Relaxed surfaces of CoAsTe (P213)

Miller indices refer to the conventional cell with roughly a = 6.0 Å. A slab's termination, or an adsorbate's site, needn't be the most stable one. Unless it was free, the lattice is the bulk crystal's, which may come from another functional.

A (100) slab (8 As, 8 Co and 8 Te atoms), relaxed in r2SCAN+rVV10:
24
Lattice="5.9653 0 0 0 5.9653 0 0 0 24.7192" pbc="T T F"
Te 0.794 5.084 7.09
As 2.082 2.029 7.329
Co 2.992 0.065 7.998
Co 0.108 2.917 8.123
Te 3.737 3.716 8.532
As 5.207 0.724 8.585
Te 2.216 0.826 10.146
As 0.753 3.822 10.14
Co 5.898 5.95 10.798
Co 2.922 3.107 10.925
Te 5.208 2.285 11.614
As 3.737 5.267 11.613
As 2.228 2.285 13.107
Te 0.758 5.267 13.105
Co 3.043 0.125 13.794
Co 0.067 2.968 13.922
As 5.212 0.84 14.579
Te 3.749 3.808 14.573
As 0.758 3.707 16.134
Te 2.228 0.734 16.187
Co 5.857 5.899 16.596
Co 2.974 3.048 16.721
As 3.884 5.012 17.39
Te 5.171 2.102 17.629

A (210) slab (16 As, 16 Co and 16 Te atoms), relaxed in r2SCAN+rVV10:
48
Lattice="5.9653 0 0 0 13.3388 0 0 0 24.875" pbc="T T F"
Te 4.73 0.248 7.945
Te 3.806 3.654 7.941
As 5.485 10.217 8.217
As 4.062 7.04 8.303
Co 0.091 8.09 8.544
Co 3.574 11.335 8.502
Te 0.953 5.691 8.614
As 1.831 12.759 8.645
Co 2.663 1.571 8.685
Te 2.425 9.112 8.708
As 0.307 2.402 8.823
Co 5.882 11.954 9.702
Co 3.171 5.448 9.765
As 5.306 5.006 10.7
As 3.706 1.678 10.789
Te 5.201 8.323 10.802
Te 3.705 11.621 10.878
Co 5.86 2.703 11.037
Co 2.892 9.28 11.219
Te 0.707 0.364 11.425
Te 2.223 3.694 11.398
As 2.218 6.979 11.384
As 0.708 10.39 11.403
Co 0.043 6.559 12.411
Co 3.025 0.11 12.464
Te 3.69 6.305 13.45
Te 5.206 2.975 13.477
As 3.69 9.618 13.472
As 5.2 13.03 13.491
Co 5.874 10.728 13.656
Co 2.877 3.966 13.838
Te 0.722 8.387 13.997
As 0.724 4.992 14.086
Te 2.219 11.685 14.073
As 2.324 1.664 14.175
Co 0.188 1.222 15.11
Co 2.9 8.054 15.173
As 3.29 4.268 16.052
Co 5.645 5.098 16.19
As 4.814 7.249 16.23
Te 5.408 10.897 16.167
Te 3.936 0.978 16.261
Co 3.074 11.918 16.331
Co 0.591 8.674 16.373
As 1.079 12.969 16.572
As 2.502 9.791 16.658
Te 0.823 3.015 16.934
Te 1.747 6.421 16.93

A (211) slab (20 As, 20 Co and 20 Te atoms), relaxed in r2SCAN+rVV10 with the first 24 atoms held:
60
Lattice="8.4362 0 0 0 10.3322 0 0 0 25.8871" pbc="T T F"
Te 3.149 1.286 10.783
As 1.046 9.044 10.796
Co 0 6.924 11.298
Co 4.307 6.924 11.451
As 5.281 2.156 12.014
Te 7.396 4.73 12.001
Te 0 1.286 12.634
As 2.109 3.865 12.618
Te 2.109 6.475 12.618
As 4.218 9.044 12.608
Co 2.109 10.224 12.618
Co 6.239 0.036 12.669
As 5.264 5.6 13.231
Te 7.368 8.174 13.218
Co 4.218 3.48 13.733
Co 0.089 3.48 13.886
Te 3.178 1.286 14.436
As 1.063 9.044 14.449
As 0 5.6 15.043
As 6.327 0.42 15.053
Te 6.327 3.031 15.053
Co 6.327 6.78 15.053
Co 2.02 6.924 15.104
Te 4.218 8.174 15.069
Te 7.158 0.75 6.944
As 5.282 9.036 7.223
Te 0.075 8.136 7.489
Te 2.626 3.084 7.712
As 4.224 5.995 7.732
Co 6.271 7.066 7.921
Co 2.105 6.832 7.994
As 2.13 0.488 8.089
Te 7.356 4.747 8.159
As 5.276 1.968 8.478
Co 4.207 10.273 8.911
Co 0.084 0.056 8.989
As 0.993 5.592 9.567
Te 3.189 8.15 9.638
As 0.01 2.194 10.102
Co 6.329 3.339 10.112
Te 4.258 4.782 10.125
Co 2.069 3.5 10.179
As 6.38 7.298 10.19
Te 6.355 9.894 10.223
As 0.997 2.143 15.656
Te 3.202 4.759 15.669
Co 8.427 0.004 16.194
Co 4.268 0.03 16.31
As 5.456 5.513 16.891
Te 7.546 8 17.004
Co 0.823 6.015 17.113
Co 2.058 3.369 17.277
Co 5.076 7.812 17.3
As 2.618 7.417 17.409
As 4.099 2.209 17.485
Co 6.138 3.31 17.481
Te 2.038 9.986 17.638
Te 7.266 1.085 18.217
Te 8.369 4.188 18.362
As 5.08 9.859 18.428

A (110) slab (12 As, 12 Co and 12 Te atoms), relaxed in r2SCAN+rVV10:
36
Lattice="5.9653 0 0 0 8.4362 0 0 0 26.8861" pbc="T T F"
Te 2.94 0.047 7.019
Te 5.22 5.228 7.928
Co 3.147 2.119 8.417
Co 3.036 6.299 8.445
As 0.948 7.281 8.411
As 5.241 2.084 9.18
As 2.274 4.171 9.185
Co 5.942 0.036 10.201
Co 0.088 4.089 10.188
As 3.806 7.372 10.314
Te 2.258 1.065 10.371
Te 3.765 4.202 11.33
Te 0.785 6.308 11.306
Te 5.223 1.054 12.393
As 0.771 3.174 12.351
Co 3.077 6.413 12.388
Co 2.932 2.111 12.526
As 5.229 6.339 13.429
As 2.246 8.425 13.457
Co 5.915 4.217 14.361
As 3.753 3.153 14.535
Te 2.241 5.273 14.493
Co 0.094 8.351 14.498
Te 3.768 0.02 15.58
Te 0.782 2.125 15.556
Te 5.24 5.262 16.515
As 0.824 7.392 16.572
Co 3.071 2.239 16.698
Co 2.96 6.291 16.685
As 5.257 2.156 17.701
As 2.258 4.243 17.706
Co 0.053 0.028 18.441
Co 0.165 4.209 18.469
As 3.931 7.483 18.475
Te 2.238 1.099 18.958
Te 5.923 6.28 19.867
